Relaxed surfaces of BiNb3O9 (P21/m)

Miller indices refer to the conventional cell with roughly a = 5.4 Å, b = 7.6 Å, c = 8.4 Å, beta = 92.1°. A slab's termination, or an adsorbate's site, needn't be the most stable one. Unless it was free, the lattice is the bulk crystal's, which may come from another functional.

A (021) slab (6 Bi, 18 Nb and 54 O atoms), relaxed in r2SCAN with the first 30 atoms held:
78
Lattice="5.3718 0 0 0.6748 18.1551 0 0 0 25.3189" pbc="T T F"
O 4.107 8.092 10.817
O 0.443 4.02 10.895
O 5.266 12.873 10.997
O 1.602 8.801 11.074
O 4.444 17.389 11.298
Nb 2.647 6.926 11.59
O 1.274 15.164 11.576
Nb 2.985 16.04 11.671
O 3.709 5.482 11.9
O 2.233 1.549 12.022
O 3.711 10.417 12.117
O 0.937 6.423 12.315
Bi 0.119 0.577 12.465
O 4.047 14.86 12.559
Nb 5.372 4.689 12.659
Nb 5.709 13.767 12.659
O 2 12.674 12.76
Bi 5.253 8.801 12.854
O 4.435 2.956 13.004
O 2.336 17.116 13.202
O 3.139 7.83 13.297
O 1.662 3.897 13.419
Nb 3.062 11.493 13.647
Nb 2.724 2.453 13.728
O 4.772 12.37 13.743
O 1.602 10.145 14.021
O 3.769 0.578 14.244
O 0.78 14.66 14.322
O 4.929 5.359 14.424
O 1.265 1.286 14.502
O 2.832 6.109 6.889
O 2.831 15.12 6.926
O 1.666 12.431 7.785
O 0.825 4.256 8.006
O 4.283 12.839 8.231
Nb 2.755 14.04 8.248
Nb 2.423 5.188 8.273
O 3.971 17.946 8.647
O 3.716 3.864 8.713
O 2.452 9.254 8.661
O 1.434 1.884 9.11
Bi 0.586 8.383 9.173
Nb 5.789 12.372 9.192
O 1.035 14.321 9.175
Nb 5.34 3.107 9.376
O 4.985 10.414 9.45
Bi 5.461 16.354 9.473
O 2.062 6.43 9.718
O 3.545 15.274 9.811
Nb 2.639 0.736 10.014
Nb 3.164 10.084 10.185
O 2.164 11.571 10.164
O 4.358 1.728 10.272
O 1.899 17.629 10.595
O 4.148 9.904 14.724
O 1.013 7.651 15.047
Nb 2.883 17.45 15.134
O 3.883 15.962 15.155
Nb 2.732 8.642 15.305
O 2.502 12.259 15.508
O 3.309 2.949 15.601
Bi 0.585 11.18 15.845
Nb 5.403 6.272 15.943
O 1.062 17.119 15.869
Bi 4.786 0.995 16.146
O 5.012 13.213 16.144
Nb 5.629 15.162 16.127
O 3.938 7.494 16.209
O 1.656 5.515 16.606
O 2.92 0.125 16.658
O 2.075 9.588 16.672
Nb 2.949 4.191 17.046
Nb 3.292 13.494 17.071
O 1.763 14.694 17.087
O 4.547 5.123 17.313
O 4.38 15.103 17.534
O 2.54 3.269 18.43
O 3.215 12.414 18.393

A (001) slab (4 Bi, 12 Nb and 36 O atoms), relaxed in r2SCAN with the first 22 atoms held:
52
Lattice="5.3718 0 0 0 7.5337 0 0 0 30.7603" pbc="T T F"
O 1.325 4.129 12.287
O 1.325 7.171 12.287
O 4.097 0.406 12.971
O 4.097 3.361 12.971
Nb 2.387 3.811 13.729
Nb 2.387 7.489 13.729
O 1.896 1.883 13.843
O 3.036 5.65 14.073
Bi 5.153 1.883 14.911
O 0.928 4.031 15.111
O 0.928 7.27 15.111
O 3.432 0.264 15.649
O 3.432 3.503 15.649
Bi 4.578 5.65 15.849
O 1.323 1.883 16.687
O 2.464 5.65 16.917
Nb 1.973 0.045 17.031
Nb 1.973 3.722 17.031
O 0.262 4.173 17.789
O 0.262 7.128 17.789
O 3.035 0.362 18.473
O 3.035 3.405 18.473
O 3.044 4.018 7.257
O 3.044 7.283 7.257
Bi 4.384 5.65 7.687
O 1.76 1.883 8.429
Nb 2.215 0.098 8.906
Nb 2.215 3.669 8.906
O 2.876 5.65 9.201
O 0.45 4.185 9.395
O 0.45 7.115 9.395
O 3.373 0.497 10.299
O 3.373 3.269 10.299
O 0.243 1.883 11.129
Nb 4.998 0.026 11.252
Nb 4.998 3.741 11.252
O 4.637 5.65 11.387
O 5.095 1.883 19.373
Nb 4.734 3.793 19.508
Nb 4.734 7.507 19.508
O 4.117 5.65 19.632
O 0.987 4.264 20.461
O 0.987 7.036 20.461
O 3.91 0.419 21.365
O 3.91 3.348 21.365
O 1.484 1.883 21.559
Nb 2.145 3.864 21.854
Nb 2.145 7.436 21.854
O 2.6 5.65 22.331
Bi 5.347 1.883 23.073
O 1.315 0.251 23.503
O 1.315 3.516 23.503

A (10-1) slab (10 Bi, 30 Nb and 90 O atoms), relaxed in r2SCAN with the first 50 atoms held:
130
Lattice="7.5337 0 0 0 9.6725 0 0 0 36.7344" pbc="T T F"
O 1.883 2.921 14.223
O 1.883 6.172 14.338
O 4.129 4.546 14.66
O 7.171 4.546 14.66
O 0.264 8.514 14.71
O 3.503 8.514 14.71
Nb 3.811 6.33 14.817
Nb 7.489 6.33 14.817
O 5.65 6.962 15.192
O 4.173 1.814 15.476
O 7.128 1.814 15.476
Bi 5.65 9.281 15.584
Bi 1.883 8.779 16.564
O 0.406 6.573 16.672
O 3.361 6.573 16.672
O 1.883 1.426 16.956
Nb 0.045 2.057 17.331
Nb 3.722 2.057 17.331
O 4.031 9.547 17.438
O 7.27 9.547 17.438
O 0.362 3.842 17.487
O 3.405 3.842 17.487
O 5.65 2.216 17.81
O 5.65 5.466 17.925
Nb 0 5.592 18.367
Nb 3.767 5.592 18.367
O 1.883 5.717 18.809
O 1.883 8.968 18.925
O 4.129 7.342 19.247
O 7.171 7.342 19.247
O 0.264 1.637 19.296
O 3.503 1.637 19.296
Nb 3.811 9.126 19.404
Nb 7.489 9.126 19.404
O 5.65 0.085 19.779
O 4.173 4.61 20.063
O 7.128 4.61 20.063
Bi 5.65 2.404 20.171
Bi 1.883 1.903 21.15
O 0.406 9.369 21.258
O 3.361 9.369 21.258
O 1.883 4.222 21.543
Nb 0.045 4.853 21.918
Nb 3.722 4.853 21.918
O 4.031 2.67 22.025
O 7.27 2.67 22.025
O 0.362 6.638 22.074
O 3.405 6.638 22.074
O 5.65 5.012 22.396
O 5.65 8.262 22.512
Bi 1.883 2.672 7.481
O 1.883 5.567 7.491
O 0.47 1.021 7.647
O 3.296 1.021 7.647
O 5.65 5.987 7.985
O 0.256 7.761 8.177
O 3.511 7.761 8.177
O 3.907 3.849 8.281
O 7.393 3.849 8.281
Nb 0.077 5.902 8.252
Nb 3.69 5.902 8.252
O 5.65 9.384 8.741
Nb 0.035 9.548 9.003
Nb 3.732 9.548 9.003
O 1.883 3.073 9.652
O 1.883 9.489 9.668
O 0.327 5.71 10.062
O 3.44 5.71 10.062
O 4.161 1.563 10.169
O 7.139 1.563 10.169
Nb 3.869 3.327 10.174
Nb 7.432 3.327 10.174
O 5.65 4.016 10.49
O 4.235 8.54 10.948
O 7.066 8.54 10.948
Bi 5.65 6.75 11.182
O 0.453 3.799 12.036
O 3.314 3.799 12.036
Bi 1.883 5.767 11.999
O 1.883 8.297 12.427
Nb 0.073 8.956 12.725
Nb 3.694 8.956 12.725
O 4.094 6.717 12.839
O 7.206 6.717 12.839
O 0.396 1.086 12.857
O 3.371 1.086 12.857
O 5.65 9.119 13.246
O 5.65 2.681 13.285
Nb 0.001 2.788 13.761
Nb 3.766 2.788 13.761
Nb 3.768 8.396 22.973
Nb 7.533 8.396 22.973
O 1.883 8.502 23.449
O 1.883 2.065 23.488
O 4.163 0.425 23.878
O 7.138 0.425 23.878
O 0.328 4.466 23.895
O 3.439 4.466 23.895
Nb 3.84 2.228 24.01
Nb 7.461 2.228 24.01
O 5.65 2.887 24.308
Bi 5.65 5.417 24.735
O 4.22 7.385 24.698
O 7.081 7.385 24.698
Bi 1.883 4.433 25.552
O 0.468 2.644 25.786
O 3.299 2.644 25.786
O 1.883 7.168 26.245
Nb 0.102 7.857 26.561
Nb 3.665 7.857 26.561
O 0.395 9.621 26.566
O 3.372 9.621 26.566
O 4.093 5.474 26.673
O 7.207 5.474 26.673
O 5.65 1.695 27.066
O 5.65 8.111 27.082
Nb 3.802 1.636 27.732
Nb 7.499 1.636 27.732
O 1.883 1.8 27.994
Nb 3.844 5.281 28.483
Nb 7.457 5.281 28.483
O 0.14 7.334 28.454
O 3.627 7.334 28.454
O 4.023 3.422 28.557
O 7.277 3.422 28.557
O 1.883 5.197 28.749
O 4.237 0.49 29.087
O 7.063 0.49 29.087
O 5.65 5.617 29.243
Bi 5.65 8.512 29.253
